Relaxed structures: Pm-3n V3Sb(110) on Pnma NiSi(001)

1 cell of V3Sb(110) on 2 of NiSi(001), with [001] along [100]; the film is strained by +4.3% and −3.9% in the plane and +0.6% along its normal. The learned potential PET-MAD placed the film on the substrate, for up to three pairs of terminations. DFT then relaxed up to 6 Å on each side of the interface, with the rest of the substrate held and the rest of the film rigid, and the same atoms of each slab alone.

The interface (20 Ni, 8 Sb, 20 Si and 24 V atoms), relaxed in r2SCAN+rVV10:
72
Lattice="0 5.109 0 -6.657 0 0 0 0 40.32" pbc="T T F"
Si -4.159 0.936 6.848
Si -0.831 0.936 6.848
Ni -5.825 2.421 7.264
Ni -2.497 2.421 7.264
Ni -5.824 5.022 7.927
Ni -2.496 5.022 7.927
Si -4.161 3.463 8.402
Si -0.832 3.463 8.402
Si -5.825 1.612 9.419
Si -2.496 1.612 9.419
Ni -4.161 0.024 9.974
Ni -0.833 0.024 9.974
Ni -4.161 2.599 10.635
Ni -0.832 2.599 10.635
Si -5.824 4.193 11.232
Si -2.496 4.193 11.232
Si -4.161 0.914 12.146
Si -0.832 0.914 12.146
Ni -5.825 2.513 12.735
Ni -2.496 2.513 12.735
Ni -5.825 5.068 13.418
Ni -2.496 5.068 13.418
Si -4.161 3.469 14.006
Si -0.832 3.469 14.006
Si -2.494 1.643 14.921
Si -5.831 1.619 14.955
Ni -4.115 0.034 15.539
Ni -0.871 0.02 15.554
Ni -4.155 2.602 16.186
Ni -0.844 2.56 16.168
Si -5.824 4.177 16.769
Si -2.496 4.184 16.896
Si -0.873 0.777 17.797
Si -4.08 1.039 17.763
Ni -5.98 2.425 18.198
Ni -2.195 2.521 18.358
Ni -5.66 5.076 18.896
Ni -2.72 0.021 19.188
Si -4.234 3.367 19.165
Si -0.288 3.47 19.977
V -0.736 0.902 20.466
V -2.571 2.774 20.723
V -5.017 1.911 21.179
V -4.94 4.422 21.381
V -2.539 0.541 22.153
V -0.824 3.143 22.309
Sb -6.642 0.596 23.078
Sb -3.367 3.096 23.18
V -4.1 0.538 23.977
V -5.88 3.147 24
V -1.642 1.85 24.854
V -1.653 4.422 24.856
V -5.875 0.584 25.707
V -4.12 3.146 25.744
Sb -3.326 0.586 26.598
Sb -6.655 3.14 26.595
V -0.783 0.585 27.467
V -2.54 3.141 27.468
V -4.993 1.864 28.338
V -4.992 4.419 28.338
V -2.537 0.586 29.214
V -0.79 3.14 29.21
Sb 0 0.585 30.061
Sb -3.328 3.142 30.06
V -4.168 0.588 30.98
V -5.818 3.141 30.982
V -1.666 1.864 31.756
V -1.663 4.417 31.757
V -5.927 0.585 32.672
V -4.058 3.138 32.671
Sb -3.302 0.583 33.563
Sb -0.028 3.138 33.565

The strained slab of Pm-3n V3Sb(110) alone (8 Sb and 24 V atoms), relaxed in r2SCAN+rVV10:
32
Lattice="0 5.109 0 -6.657 0 0 0 0 25.92" pbc="T T F"
V -0.602 0.042 6.461
V -2.739 2.606 6.461
V -5.041 1.917 7.287
V -4.954 4.472 7.286
V -2.491 0.584 7.9
V -0.848 3.139 7.901
Sb -0.031 0.567 8.987
Sb -3.308 3.122 8.988
V -4.132 0.554 9.823
V -5.864 3.108 9.822
V -1.673 1.832 10.718
V -1.667 4.388 10.718
V -5.853 0.566 11.549
V -4.143 3.12 11.55
Sb -3.334 0.558 12.438
Sb -0.006 3.113 12.435
V -0.79 0.558 13.308
V -2.547 3.113 13.309
V -5.001 1.837 14.179
V -4.999 4.391 14.178
V -2.544 0.559 15.055
V -0.797 3.113 15.051
Sb -0.007 0.558 15.901
Sb -3.335 3.114 15.901
V -4.176 0.56 16.821
V -5.826 3.113 16.823
V -1.673 1.836 17.597
V -1.67 4.389 17.598
V -5.935 0.557 18.513
V -4.066 3.11 18.512
Sb -3.309 0.555 19.404
Sb -0.035 3.111 19.405
